Relaxed structures: Y5C

A uniaxial stress strained Y5C along [1-100]. Positive strain is tensile. The atoms and the rest of the lattice relaxed, so that the only stress is the imposed one.

Y5C (R-3m), -1.2% uniaxial strain along [1-100], relaxed in r2SCAN (VASP):
{"group": "C2/m", "cell": {"a": 6.165, "b": 3.62, "c": 15.287, "beta": 97.42}, "sites": [["C", "2d", 0, 0.5, 0.5], ["Y", "2a", 0, 0, 0], ["Y", "4i", 0.0983, 0.5, 0.8072], ["Y", "4i", 0.1947, 0, 0.5891]]}

Y5C (R-3m), -1.2% uniaxial strain along [1-100], relaxed in PBEsol (Quantum ESPRESSO):
{"group": "C2/m", "cell": {"a": 6.037, "b": 3.543, "c": 15.036, "beta": 97.48}, "sites": [["C", "2d", 0, 0.5, 0.5], ["Y", "2a", 0, 0, 0], ["Y", "4i", 0.1005, 0.5, 0.8097], ["Y", "4i", 0.1952, 0, 0.5904]]}

Y5C (R-3m), +1.2% uniaxial strain along [1-100], relaxed in r2SCAN (VASP):
{"group": "C2/m", "cell": {"a": 6.315, "b": 3.587, "c": 15.282, "beta": 98.26}, "sites": [["C", "2d", 0, 0.5, 0.5], ["Y", "2a", 0, 0, 0], ["Y", "4i", 0.1055, 0.5, 0.8071], ["Y", "4i", 0.1978, 0, 0.589]]}

Y5C (R-3m), +1.2% uniaxial strain along [1-100], relaxed in PBEsol (Quantum ESPRESSO):
{"group": "C2/m", "cell": {"a": 6.183, "b": 3.513, "c": 15.02, "beta": 98.06}, "sites": [["C", "2d", 0, 0.5, 0.5], ["Y", "2a", 0, 0, 0], ["Y", "4i", 0.106, 0.5, 0.8097], ["Y", "4i", 0.198, 0, 0.5902]]}

Y5C (R-3m), +2.4% uniaxial strain along [1-100], relaxed in r2SCAN (VASP):
{"group": "C2/m", "cell": {"a": 6.39, "b": 3.572, "c": 15.281, "beta": 98.72}, "sites": [["C", "2d", 0, 0.5, 0.5], ["Y", "2a", 0, 0, 0], ["Y", "4i", 0.1078, 0.5, 0.8071], ["Y", "4i", 0.1991, 0, 0.589]]}

Y5C (R-3m), +2.4% uniaxial strain along [1-100], relaxed in PBEsol (Quantum ESPRESSO):
{"group": "C2/m", "cell": {"a": 6.257, "b": 3.5, "c": 15.007, "beta": 98.32}, "sites": [["C", "2d", 0, 0.5, 0.5], ["Y", "2a", 0, 0, 0], ["Y", "4i", 0.1084, 0.5, 0.8097], ["Y", "4i", 0.199, 0, 0.5901]]}

Y5C (R-3m), +2.4% uniaxial strain along [1-100], other dimensions held, relaxed in r2SCAN (VASP):
{"group": "C2/m", "cell": {"a": 6.39, "b": 3.603, "c": 15.291, "beta": 98.01}, "sites": [["C", "2d", 0, 0.5, 0.5], ["Y", "2a", 0, 0, 0], ["Y", "4i", 0.1075, 0.5, 0.8071], ["Y", "4i", 0.1966, 0, 0.5886]]}

Y5C (R-3m), +2.4% uniaxial strain along [1-100], other dimensions held, relaxed in PBEsol (Quantum ESPRESSO):
{"group": "C2/m", "cell": {"a": 6.257, "b": 3.528, "c": 15.035, "beta": 97.97}, "sites": [["C", "2d", 0, 0.5, 0.5], ["Y", "2a", 0, 0, 0], ["Y", "4i", 0.1083, 0.5, 0.8096], ["Y", "4i", 0.1975, 0, 0.5898]]}
